Relaxed structures from a DFT study of gaseous InMe2(SMe); name: (methanethiolato)dimethylindium

They can include metastable forms and fragments. An ion may have rearranged or come apart. Learned potentials proposed many of the starting structures.

The neutral form of InMe2(SMe) (3 C, 9 H, 1 In and 1 S atoms, singlet), relaxed in ωB97X-D3(BJ):
14
pbc="F F F"
In 0.179 0.225 0.66
C 1.503 -0.958 -0.533
H 1.04 -1.935 -0.747
H 2.468 -1.129 -0.035
H 1.686 -0.459 -1.497
C 0.389 1.009 2.635
H 1.443 1.067 2.944
H -0.145 0.359 3.347
H -0.059 2.012 2.694
C -1.674 -0.103 -2.009
S -1.887 0.727 -0.406
H -0.839 0.327 -2.579
H -2.597 0.04 -2.588
H -1.507 -1.183 -1.888

The cation of InMe2(SMe) (3 C, 9 H, 1 In and 1 S atoms, charge +1, doublet), relaxed in ωB97X-D3(BJ):
14
pbc="F F F"
In 0.343 0.973 -0.235
C -0.692 2.791 -0.197
H -1.541 2.741 -0.895
H -1.08 2.967 0.818
H -0.034 3.623 -0.483
C 1.918 -0.386 -0.489
H 2.08 -0.954 0.439
H 1.681 -1.088 -1.303
H 2.841 0.151 -0.744
C -1.043 -2.287 0.597
S -1.689 -0.633 0.542
H -1.819 -2.986 0.255
H -0.111 -2.405 0.03
H -0.854 -2.508 1.665

The anion of InMe2(SMe) (3 C, 9 H, 1 In and 1 S atoms, charge -1, doublet), relaxed in ωB97X-D3(BJ):
14
pbc="F F F"
In 0.148 0.772 0.7
C -0.466 2.694 -0.21
H -0.715 2.535 -1.274
H -1.356 3.106 0.295
H 0.344 3.442 -0.149
C 1.725 -0.25 -0.482
H 2.083 -1.169 0.011
H 1.316 -0.522 -1.473
H 2.59 0.419 -0.632
C -1.073 -2.317 0.658
S -1.873 -0.703 0.436
H -1.824 -3.118 0.561
H -0.29 -2.486 -0.097
H -0.609 -2.403 1.655
